Relaxed structures from a DFT study of interstitial H near the interface of amorphous HfO2 on amorphous InGaZn4O7

They can include metastable forms and reference structures, such as a clean host or a free molecule. Learned potentials proposed many of the starting structures, and made any amorphous part.

A periodic cell (Ga11HHf40In11O157Zn44, charge -1), relaxed in r2SCAN:
264
Lattice="11 0 0 0 11 0 0 0 26.5684" pbc="T T T"
O 4.377 8.595 0.117
O 10.925 7.09 0.527
O 2.941 6.451 0.656
In 1.47 2.49 0.852
O 6.752 8.964 0.924
O 9.712 9.475 0.852
Zn 7.321 7.107 1.113
Zn 0.147 10.768 1.068
O 6.173 5.539 1.293
Zn 5.885 1.789 1.44
O 1.878 9.954 1.416
O 1.269 4.456 1.471
Zn 2.879 8.35 1.475
O 5.164 10.975 1.493
In 7.989 10.499 1.58
O 10.85 1.558 2.01
Zn 4.429 5.989 1.974
Zn 3.326 0.05 2.146
Zn 10.165 7.909 2.166
O 7.79 1.444 2.27
O 2.627 1.843 2.475
O 5.37 3.258 2.544
Zn 5.531 9.156 2.546
O 8.891 4.122 2.652
Zn 6.912 4.357 2.694
Ga 9.288 2.357 2.761
O 8.416 7.256 2.764
O 4.253 7.781 2.864
Zn 1.467 5.168 3.217
O 3.449 5.408 3.599
O 0.113 6.525 3.598
O 7.063 9.971 3.58
Zn 0.975 1.832 3.71
In 3.736 3.209 3.754
O 10.254 9.186 3.894
O 4.041 10.556 3.981
In 9.045 5.707 4.103
Zn 5.826 0.257 4.409
O 1.706 3.52 4.432
Zn 8.211 8.672 4.422
O 9.947 1.875 4.499
O 2.209 8.362 4.525
O 7.086 4.896 4.606
Ga 3.625 7.025 4.619
Ga 0.421 7.965 4.724
Zn 10.12 10.941 4.731
O 5.06 2.063 5.017
O 1.296 0.299 5.068
Ga 2.767 10.032 5.138
Zn 6.393 3.376 5.491
O 8.293 7.203 5.649
O 5.079 7.416 5.692
O 10.072 4.971 5.838
Zn 1.071 4.7 5.91
Zn 9.582 3.079 6.087
Zn 6.533 6.159 6.096
O 2.427 6.107 6.214
O 8.924 10.4 6.169
O 6.047 10.878 6.428
O 0.147 7.91 6.536
Ga 1.22 1.376 6.605
O 7.797 2.454 6.746
Zn 5.399 9.005 6.742
Zn 4.701 1.35 6.769
O 0.47 3.007 6.925
O 5.335 4.517 6.857
O 3.323 9.499 6.858
Ga 7.73 0.553 6.955
In 9.48 6.564 7.301
Zn 10.335 9.554 7.317
O 2.877 1.15 7.396
Zn 3.695 5.291 7.486
Zn 2.042 7.691 7.498
O 0.141 0.319 7.673
O 7.595 5.612 7.973
In 6.575 3.726 8.418
O 6.389 8.426 8.397
Ga 2.704 10.489 8.431
O 5.231 2.073 8.508
Zn 0.586 3.853 8.72
O 10.631 5.522 8.744
O 9.548 8.367 8.707
O 7.735 0.392 8.828
O 3.475 6.911 8.831
O 1.494 9.124 8.799
O 2.549 4.151 8.894
Zn 3.327 2.392 9.213
Ga 0.269 0.888 9.417
Zn 4.608 8.382 9.43
Zn 5.772 0.589 9.57
In 6.696 6.521 9.647
In 7.927 9.383 9.608
O 4.202 10.289 9.588
O 2.046 0.814 9.843
O 10.502 2.512 9.796
O 5.31 4.925 10.055
Zn 8.594 1.653 10.159
In 0.05 8.923 10.316
O 10.12 10.824 10.338
O 7.35 3.154 10.417
In 3.236 5.526 10.447
Ga 10.248 5.922 10.467
O 8.405 6.16 10.902
O 5.889 8.004 10.92
O 4.071 2.101 11.055
O 0.562 7.064 11.08
O 6.633 10.666 11.116
H 6.13 9.817 11.155
Zn 5.543 3.386 11.362
O 8.9 8.868 11.452
In 3.318 10.992 11.524
Zn 8.355 4.321 11.654
O 10.369 4.529 11.711
Zn 10.73 2.622 11.793
O 1.577 9.772 11.919
O 2.223 4.568 12.076
O 8.999 1.551 12.223
O 3.653 6.81 12.213
Zn 2.048 7.935 12.224
Zn 9.368 10.61 12.196
Zn 2.708 2.662 12.382
Zn 8.253 7.426 12.547
Ga 5.084 7.91 12.654
O 4.644 9.723 12.655
O 0.976 1.802 12.967
Zn 0.554 5.421 13.045
Zn 6.262 10.82 13.12
O 5.112 4.002 13.198
O 6.521 7.022 13.449
O 3.684 0.944 13.472
O 8.156 4.092 13.576
Zn 3.445 5.134 13.601
Zn 1 10.846 13.682
O 6.504 1.631 13.788
Ga 8.252 2.254 13.821
O 1.333 7.1 13.809
O 9.488 6.665 13.887
O 10.164 9.957 13.854
Zn 6.455 5.084 13.978
Zn 10.699 8.108 14.338
O 7.136 9.568 14.303
O 2.906 3.207 14.39
O 10.899 4.258 14.626
Zn 4.004 10.268 14.642
Hf 4.756 2.262 14.682
O 4.479 8.182 14.752
O 2.133 9.703 14.885
Hf 1.099 2.682 14.983
O 9.285 1.514 15.154
Hf 9.248 5.245 15.332
Hf 2.537 7.687 15.444
Hf 8.723 10.318 15.366
O 3.063 5.736 15.458
O 0.948 0.842 15.597
O 7.23 5.872 15.628
Hf 6.481 7.824 15.552
O 4.734 0.687 16.019
O 5.054 3.756 16.066
O 8.44 8.331 16.12
O 8.17 3.746 16.238
O 0.611 7.935 16.177
O 7.503 0.458 16.528
O 10.214 9.987 16.622
O 1.798 3.294 16.807
Hf 1.272 10.263 16.868
O 5.357 6.566 17.03
O 5.844 9.1 17.017
Hf 3.349 4.617 17.14
O 9.786 6.009 17.118
Hf 8.697 2.055 17.221
O 2.867 8.771 17.198
Hf 6.574 4.705 17.386
Hf 10.061 8.012 17.473
Hf 5.817 0.067 17.666
O 1.916 0.681 18.081
O 10.222 3.501 18.063
Hf 4.438 7.918 18.2
O 10.129 1.018 18.285
O 7.215 2.848 18.335
O 2.943 6.225 18.32
Hf 0.878 2.288 18.513
O 4.862 4.27 18.518
O 7.658 5.799 18.744
O 0.288 9.38 18.653
O 8.709 8.653 18.913
O 7.473 0.282 18.997
O 4.7 9.873 18.972
O 5.055 1.48 19.205
O 2.292 3.791 19.207
Hf 9.544 5.096 19.183
O 0.247 6.82 19.307
Hf 9.335 10.588 19.565
O 5.604 7.409 19.833
Hf 4.161 3.218 20.095
Hf 1.809 5.657 20.09
Hf 7.185 1.975 20.323
Hf 7.632 7.673 20.301
O 8.627 3.625 20.376
Hf 1.044 8.763 20.377
O 0.61 1.981 20.514
O 2.724 7.557 20.617
O 2.366 10.301 20.564
Hf 4.326 10.959 20.562
O 10.926 4.652 20.728
O 8.964 1.109 20.838
O 8.955 6.389 20.937
O 5.872 3.401 21.108
O 10.853 10.334 21.054
O 3.308 1.656 21.195
O 3.541 4.981 21.192
O 8.325 9.501 21.277
O 6.138 0.502 21.423
Hf 9.992 2.729 21.567
Hf 4.661 7.362 21.672
Hf 1.556 0.702 21.852
O 4.678 9.43 21.895
O 10.935 7.974 22.049
O 6.679 7.974 22.159
O 1.377 5.921 22.307
Hf 10.188 5.885 22.48
O 5.725 5.865 22.621
O 7.828 2.521 22.653
Hf 6.566 10.027 22.72
Hf 9.861 9.852 22.847
O 10.81 1.14 22.942
O 1.702 3.228 22.95
Hf 6.519 4.054 22.975
O 1.622 9.707 23.011
Hf 2.922 4.655 23.143
O 10.272 3.931 23.195
O 8.249 5.473 23.44
O 3.544 7.258 23.362
Hf 1.515 7.695 23.458
O 8.261 10.879 23.543
O 4.598 3.466 23.622
O 2.331 0.975 23.793
O 8.813 8.251 23.767
Hf 7.081 7.064 24.096
O 5.709 0.578 24.215
Hf 0.519 2.443 24.495
O 10.925 6.707 24.452
O 6.045 8.879 24.499
Hf 7.733 1.488 24.655
O 10.757 9.659 24.728
Hf 4.046 1.865 24.848
Zn 9.12 4.125 24.898
O 2.426 5.652 24.854
O 7.165 3.561 24.966
Hf 1.825 10.407 25.024
O 9.523 2.079 25.1
O 5.571 6.088 25.234
O 2.116 8.381 25.281
Hf 3.882 7.133 25.479
O 2.383 2.896 25.584
Hf 9.826 8.085 25.637
O 10.965 4.092 25.726
O 3.653 0.007 25.752
O 8.157 7 25.902
O 0.794 0.866 26.044
Hf 5.548 10.163 26.072
O 7.293 0.347 26.291
Zn 5.897 4.38 26.274
O 5.108 2.574 26.359
Hf 1.076 5.618 26.414

A periodic cell (Ga11HHf40In11O157Zn44, charge -1), relaxed in r2SCAN:
264
Lattice="11 0 0 0 11 0 0 0 26.5684" pbc="T T T"
O 4.375 8.597 0.129
O 10.925 7.089 0.523
O 2.942 6.453 0.665
O 9.715 9.478 0.839
In 1.478 2.482 0.856
O 6.758 8.963 0.916
Zn 7.328 7.106 1.115
Zn 0.156 10.761 1.07
O 6.178 5.537 1.293
Zn 5.895 1.784 1.433
O 1.276 4.449 1.474
Zn 2.883 8.346 1.491
O 1.875 9.945 1.452
O 5.166 10.972 1.498
In 7.995 10.499 1.575
O 10.861 1.553 2.01
Zn 4.437 5.991 1.977
Zn 3.33 0.044 2.156
Zn 10.172 7.914 2.159
O 7.803 1.444 2.267
O 2.636 1.84 2.478
O 5.388 3.247 2.549
Zn 5.545 9.148 2.543
O 8.902 4.123 2.65
Zn 6.925 4.354 2.686
Ga 9.301 2.358 2.758
O 8.425 7.263 2.761
O 4.268 7.777 2.877
Zn 1.483 5.167 3.217
O 3.466 5.405 3.604
O 0.128 6.523 3.588
O 7.072 9.971 3.572
Zn 0.988 1.836 3.714
In 3.749 3.204 3.753
O 10.282 9.186 3.87
O 4.043 10.553 3.985
In 9.052 5.716 4.095
Zn 5.825 0.257 4.393
O 1.722 3.521 4.429
Zn 8.233 8.701 4.444
O 9.969 1.879 4.492
O 2.23 8.358 4.542
O 7.09 4.902 4.595
Ga 3.643 7.019 4.631
Ga 0.44 7.963 4.707
Zn 10.163 10.943 4.703
O 5.059 2.057 5.024
O 1.307 0.3 5.081
Ga 2.78 10.032 5.153
Zn 6.394 3.378 5.475
O 8.303 7.21 5.65
O 5.09 7.405 5.724
O 10.088 4.977 5.823
Zn 1.084 4.693 5.906
Zn 9.595 3.087 6.081
Zn 6.552 6.144 6.094
O 8.937 10.384 6.107
O 2.444 6.095 6.214
O 6.058 10.86 6.401
O 0.154 7.912 6.518
Ga 1.22 1.377 6.622
O 7.802 2.458 6.692
Zn 4.716 1.336 6.779
Zn 5.415 9.005 6.75
Ga 7.749 0.557 6.89
O 0.477 3.012 6.921
O 5.359 4.497 6.873
O 3.34 9.511 6.875
In 9.505 6.56 7.289
Zn 10.334 9.557 7.291
O 2.882 1.158 7.407
Zn 3.71 5.261 7.486
Zn 2.025 7.664 7.487
O 0.147 0.308 7.685
O 7.631 5.579 7.943
In 6.614 3.68 8.415
Ga 2.672 10.494 8.444
O 5.249 2.034 8.528
O 6.377 8.428 8.49
O 7.765 0.402 8.727
Zn 0.625 3.872 8.728
O 10.662 5.55 8.747
O 9.558 8.376 8.69
O 3.452 6.881 8.828
O 1.51 9.086 8.796
O 2.592 4.146 8.882
Zn 3.32 2.364 9.206
Ga 0.206 0.919 9.43
Zn 4.522 8.368 9.363
Zn 5.758 0.506 9.571
In 6.732 6.532 9.587
In 8.005 9.477 9.6
O 4.183 10.261 9.605
O 2.012 0.768 9.839
O 10.627 2.581 9.817
O 5.328 4.992 10.073
In 0.068 8.925 10.304
O 10.09 10.802 10.342
Zn 8.185 1.412 10.462
O 7.313 3.16 10.455
In 3.236 5.512 10.457
Ga 10.233 5.921 10.468
O 8.375 6.159 10.896
O 5.772 8.008 11.009
H 6.113 8.925 11.046
O 4.03 2.12 11.056
O 0.54 7.069 11.093
O 6.872 10.855 11.052
Zn 5.507 3.406 11.354
O 8.884 8.832 11.464
In 3.309 10.995 11.528
Zn 8.344 4.314 11.667
O 10.338 4.553 11.735
Zn 10.704 2.627 11.767
O 1.571 9.767 11.932
O 2.202 4.573 12.077
O 3.627 6.811 12.236
Zn 2.01 7.922 12.237
Zn 9.372 10.573 12.215
O 9.03 1.547 12.293
Zn 2.667 2.661 12.384
Zn 8.239 7.405 12.571
O 4.665 9.758 12.664
Ga 4.974 7.925 12.845
Zn 6.364 10.772 12.946
O 0.944 1.814 12.979
Zn 0.535 5.417 13.057
O 5.098 4.001 13.199
O 3.629 0.962 13.473
O 6.493 7.021 13.466
O 8.138 4.087 13.596
Zn 3.424 5.12 13.61
Zn 1.003 10.851 13.69
O 6.493 1.594 13.78
O 1.307 7.095 13.83
Ga 8.227 2.251 13.863
O 9.463 6.661 13.915
O 10.166 9.954 13.873
Zn 6.438 5.078 13.996
Zn 10.675 8.106 14.347
O 7.138 9.566 14.29
O 2.892 3.22 14.401
O 10.891 4.261 14.643
Zn 4.005 10.305 14.634
Hf 4.752 2.252 14.66
O 4.461 8.182 14.755
O 2.138 9.699 14.896
Hf 1.085 2.678 14.979
O 9.276 1.513 15.189
Hf 9.238 5.232 15.353
Hf 8.707 10.327 15.368
O 3.061 5.746 15.461
Hf 2.501 7.687 15.47
O 0.942 0.837 15.6
O 7.225 5.869 15.644
Hf 6.498 7.824 15.573
O 4.715 0.695 16.021
O 5.051 3.752 16.058
O 8.426 8.337 16.139
O 0.591 7.936 16.189
O 8.156 3.736 16.254
O 7.478 0.46 16.528
O 10.198 9.987 16.63
O 1.781 3.293 16.813
Hf 1.258 10.271 16.876
O 5.356 6.577 17.035
O 5.82 9.107 17.011
Hf 3.339 4.605 17.127
O 9.774 6.012 17.135
Hf 8.678 2.043 17.247
O 2.849 8.772 17.216
Hf 6.562 4.702 17.395
Hf 10.048 8.017 17.491
Hf 5.798 0.074 17.664
O 1.909 0.684 18.086
O 10.207 3.499 18.076
Hf 4.426 7.917 18.207
O 10.128 1.018 18.292
O 2.931 6.217 18.307
O 7.202 2.864 18.356
Hf 0.87 2.293 18.516
O 4.846 4.268 18.514
O 0.269 9.391 18.665
O 7.645 5.803 18.757
O 8.689 8.661 18.919
O 7.478 0.308 18.987
O 4.702 9.871 18.978
O 5.044 1.48 19.206
O 2.283 3.789 19.213
Hf 9.53 5.094 19.192
O 0.247 6.837 19.316
Hf 9.33 10.591 19.572
O 5.596 7.407 19.836
Hf 4.152 3.219 20.096
Hf 1.807 5.66 20.085
Hf 7.18 1.98 20.336
Hf 7.621 7.67 20.304
O 8.619 3.63 20.393
Hf 1.038 8.761 20.381
O 0.607 1.984 20.52
O 2.728 7.56 20.601
O 2.36 10.303 20.558
Hf 4.32 10.96 20.564
O 10.922 4.657 20.729
O 8.96 1.112 20.846
O 8.953 6.395 20.94
O 5.861 3.405 21.112
O 10.85 10.337 21.06
O 3.302 1.657 21.198
O 3.535 4.986 21.189
O 8.318 9.505 21.281
O 6.134 0.5 21.422
Hf 9.993 2.73 21.571
Hf 4.653 7.366 21.675
Hf 1.552 0.699 21.851
O 4.67 9.433 21.901
O 10.928 7.98 22.054
O 6.671 7.976 22.161
O 1.374 5.931 22.306
Hf 10.187 5.886 22.479
O 5.715 5.868 22.624
O 7.814 2.517 22.657
Hf 6.558 10.029 22.725
Hf 9.848 9.855 22.846
O 10.81 1.143 22.947
O 1.701 3.244 22.962
Hf 6.514 4.058 22.977
O 1.638 9.707 23.004
Hf 2.923 4.669 23.145
O 10.266 3.932 23.198
O 8.242 5.475 23.437
O 3.533 7.253 23.363
Hf 1.505 7.7 23.464
O 8.253 10.88 23.549
O 4.594 3.471 23.627
O 2.33 0.982 23.79
O 8.801 8.257 23.772
Hf 7.074 7.064 24.098
O 5.703 0.579 24.216
Hf 0.517 2.447 24.498
O 10.917 6.705 24.45
O 6.032 8.877 24.503
Hf 7.728 1.494 24.657
O 10.764 9.647 24.714
Hf 4.043 1.868 24.849
Zn 9.117 4.129 24.902
O 2.423 5.654 24.863
O 7.163 3.567 24.969
Hf 1.826 10.411 25.014
O 9.519 2.081 25.101
O 5.564 6.09 25.237
O 2.119 8.387 25.285
Hf 3.877 7.139 25.485
O 2.38 2.894 25.59
Hf 9.822 8.083 25.636
O 10.96 4.093 25.729
O 3.648 0.009 25.756
O 8.157 6.991 25.901
O 0.793 0.859 26.042
Hf 5.543 10.164 26.075
O 7.284 0.355 26.295
Zn 5.894 4.382 26.274
O 5.106 2.575 26.36
Hf 1.076 5.613 26.422

A periodic cell (Ga11HHf40In11O157Zn44, charge +1), relaxed in HSE06:
264
Lattice="11 0 0 0 11 0 0 0 26.5684" pbc="T T T"
O 4.403 8.62 0.061
O 10.951 7.128 0.55
O 2.957 6.476 0.604
In 1.487 2.541 0.839
O 6.777 8.981 0.885
O 9.713 9.508 0.893
Zn 0.142 10.817 1.038
Zn 7.335 7.114 1.101
O 6.162 5.558 1.307
Zn 2.855 8.394 1.332
Zn 5.887 1.811 1.426
O 1.869 9.996 1.396
O 1.308 4.5 1.453
O 5.165 10.991 1.492
In 7.979 10.524 1.556
Zn 4.398 6.013 1.928
O 10.865 1.606 2.004
Zn 3.317 0.08 2.133
Zn 10.168 7.925 2.192
O 7.803 1.446 2.272
O 2.618 1.879 2.466
Zn 5.543 9.185 2.461
O 5.369 3.256 2.581
Ga 9.294 2.365 2.749
O 8.88 4.124 2.68
Zn 6.901 4.375 2.693
O 8.422 7.244 2.781
O 4.231 7.844 2.779
Zn 1.462 5.188 3.213
O 3.442 5.473 3.614
O 7.048 9.961 3.56
Zn 0.974 1.855 3.713
In 3.717 3.232 3.734
O 0.098 6.5 3.675
O 10.269 9.157 3.931
O 3.972 10.565 3.982
In 9.024 5.697 4.119
Zn 5.765 0.221 4.385
O 1.715 3.543 4.427
Zn 8.199 8.655 4.405
O 9.947 1.867 4.483
Ga 3.688 7.15 4.471
O 7.067 4.873 4.615
O 2.192 8.337 4.621
Zn 10.127 10.931 4.715
Ga 0.399 7.932 4.799
O 4.987 2.079 5.029
O 1.27 0.309 5.094
Ga 2.731 10.04 5.166
Zn 6.335 3.368 5.493
O 8.245 7.185 5.671
O 5.043 7.425 5.658
Zn 0.991 4.639 5.931
O 9.996 4.933 5.855
Zn 9.529 3.037 6.081
Zn 6.489 6.151 6.051
O 8.895 10.428 6.117
O 2.242 6.006 6.436
O 6.006 10.862 6.373
O 0.017 7.916 6.59
Ga 1.161 1.32 6.662
O 7.742 2.42 6.738
Zn 4.632 1.292 6.75
Zn 5.346 8.998 6.761
Ga 7.672 0.511 6.942
O 0.407 2.947 6.934
O 5.354 4.545 6.896
O 3.344 9.593 6.867
In 9.438 6.531 7.311
O 2.824 1.162 7.434
Zn 10.12 9.541 7.376
Zn 3.673 5.26 7.502
O 0.143 0.222 7.74
Zn 1.859 7.505 7.662
O 7.645 5.505 8.008
In 6.575 3.656 8.414
O 6.328 8.342 8.368
O 5.231 2.031 8.47
Ga 2.649 10.431 8.454
O 7.716 0.242 8.748
Zn 0.637 3.863 8.72
O 10.709 5.58 8.72
O 9.378 8.386 8.814
O 2.595 4.117 8.94
O 3.492 6.863 8.908
O 1.491 9.021 8.855
Zn 3.309 2.328 9.201
Zn 5.728 0.525 9.538
Ga 0.237 0.89 9.457
Zn 4.615 8.341 9.468
In 6.729 6.456 9.592
O 4.183 10.238 9.589
O 2.033 0.723 9.845
O 10.681 2.559 9.819
In 7.679 9.343 9.841
O 5.365 4.884 10.039
In 10.953 8.933 10.291
Zn 8.243 1.343 10.436
O 7.359 3.105 10.396
Ga 10.284 5.898 10.447
O 10.121 10.838 10.424
In 3.325 5.471 10.474
O 8.432 6.084 10.859
O 6.053 7.96 10.863
O 4.066 2.084 11.033
O 6.836 0.033 11.053
O 0.462 7.133 11.12
Zn 5.564 3.343 11.361
In 3.31 10.958 11.506
Zn 8.441 4.212 11.607
O 8.809 8.902 11.606
O 10.427 4.53 11.694
Zn 10.785 2.602 11.777
O 1.6 9.769 11.934
O 2.286 4.592 12.086
O 3.732 6.87 12.126
Zn 2.067 7.921 12.174
O 9.08 1.603 12.316
Zn 9.455 10.641 12.285
Zn 2.759 2.666 12.393
Zn 8.367 7.246 12.5
Ga 5.186 7.939 12.572
O 4.692 9.709 12.579
Zn 6.136 0.069 12.834
O 1.048 1.783 12.964
Zn 0.542 5.432 13.074
O 5.132 4.044 13.169
H 7.666 9.298 13.282
O 3.851 0.925 13.422
O 8.191 4.106 13.543
O 6.6 7.111 13.474
Zn 3.465 5.125 13.621
Zn 1.07 10.817 13.694
O 6.549 1.721 13.826
O 1.412 7.093 13.789
Ga 8.302 2.278 13.91
Zn 6.499 5.101 13.936
O 9.589 6.604 13.871
O 10.242 9.939 13.911
O 7.318 9.86 13.989
O 2.944 3.164 14.39
Zn 10.754 8.075 14.351
O 10.922 4.214 14.617
Zn 4.077 10.26 14.614
Hf 4.803 2.276 14.718
O 4.558 8.206 14.759
O 2.21 9.699 14.888
Hf 1.124 2.643 14.98
O 9.364 1.527 15.219
Hf 9.263 5.19 15.314
Hf 2.591 7.698 15.425
Hf 8.853 10.334 15.448
O 3.117 5.744 15.457
O 1.002 0.808 15.601
O 7.237 5.831 15.618
Hf 6.455 7.741 15.633
O 4.771 0.697 16.029
O 8.413 8.384 16.007
O 5.07 3.777 16.08
O 8.165 3.696 16.209
O 0.664 7.911 16.164
O 7.534 0.438 16.511
O 10.29 9.947 16.704
O 1.813 3.286 16.793
Hf 1.354 10.251 16.897
O 5.401 6.595 17.045
O 5.881 9.112 17.031
Hf 3.352 4.622 17.15
O 9.761 6.003 17.06
O 2.928 8.783 17.177
Hf 8.714 2.051 17.271
Hf 6.599 4.69 17.395
Hf 10.177 7.947 17.53
Hf 5.845 0.082 17.669
O 1.95 0.687 18.1
O 10.224 3.487 18.055
Hf 4.461 7.951 18.221
O 10.171 1.005 18.296
O 2.967 6.253 18.313
O 7.244 2.905 18.356
Hf 0.897 2.293 18.505
O 4.876 4.301 18.506
O 7.687 5.834 18.729
O 0.459 9.272 18.674
O 8.774 8.673 18.892
O 7.522 0.364 18.968
O 4.721 9.907 18.98
O 5.099 1.511 19.209
O 2.31 3.828 19.168
Hf 9.565 5.104 19.169
O 0.17 6.682 19.156
Hf 9.337 10.615 19.593
O 5.631 7.435 19.837
Hf 4.183 3.261 20.091
Hf 1.805 5.683 20.061
Hf 7.209 2.028 20.347
Hf 7.669 7.686 20.271
O 8.649 3.654 20.4
O 0.63 2.03 20.509
Hf 1.142 8.892 20.47
Hf 4.385 0.021 20.574
O 2.733 7.576 20.607
O 2.423 10.396 20.635
O 10.938 4.676 20.741
O 8.982 1.149 20.845
O 8.977 6.408 20.923
O 5.886 3.453 21.105
O 10.868 10.397 21.052
O 3.36 1.717 21.195
O 3.507 4.965 21.192
O 8.351 9.529 21.261
O 6.186 0.534 21.426
Hf 10.014 2.763 21.573
Hf 4.701 7.408 21.681
Hf 1.593 0.821 21.88
O 4.741 9.464 21.878
O 10.963 7.982 22.037
O 6.729 7.983 22.141
O 1.385 5.932 22.306
Hf 10.196 5.906 22.463
O 5.722 5.906 22.634
O 7.816 2.551 22.657
Hf 6.634 10.03 22.691
O 1.675 3.168 22.906
Hf 9.926 9.886 22.872
O 10.829 1.167 22.963
Hf 6.513 4.094 22.977
O 1.55 9.722 23.003
Hf 2.877 4.618 23.121
O 10.278 3.963 23.206
O 8.257 5.505 23.427
O 3.559 7.35 23.351
Hf 1.524 7.693 23.469
O 8.3 10.904 23.538
O 4.585 3.498 23.618
O 2.399 0.966 23.791
O 8.851 8.29 23.779
Hf 7.122 7.099 24.095
O 5.726 0.624 24.23
Hf 0.49 2.478 24.518
O 10.942 6.736 24.475
O 6.091 8.92 24.468
Hf 7.739 1.515 24.631
O 2.427 5.702 24.801
O 10.764 9.71 24.778
Hf 4.063 1.891 24.857
Zn 9.112 4.162 24.898
O 7.162 3.586 24.956
Hf 1.838 10.437 25.018
O 9.517 2.122 25.117
O 5.607 6.13 25.234
O 2.127 8.414 25.28
Hf 3.911 7.156 25.427
O 2.375 2.944 25.552
O 10.964 4.131 25.737
Hf 9.848 8.118 25.656
O 3.667 0.042 25.765
O 8.192 7.015 25.904
O 0.817 0.915 26.039
Hf 5.567 10.199 26.036
O 7.292 0.389 26.288
Zn 5.903 4.414 26.259
O 5.092 2.625 26.379
Hf 1.085 5.659 26.384
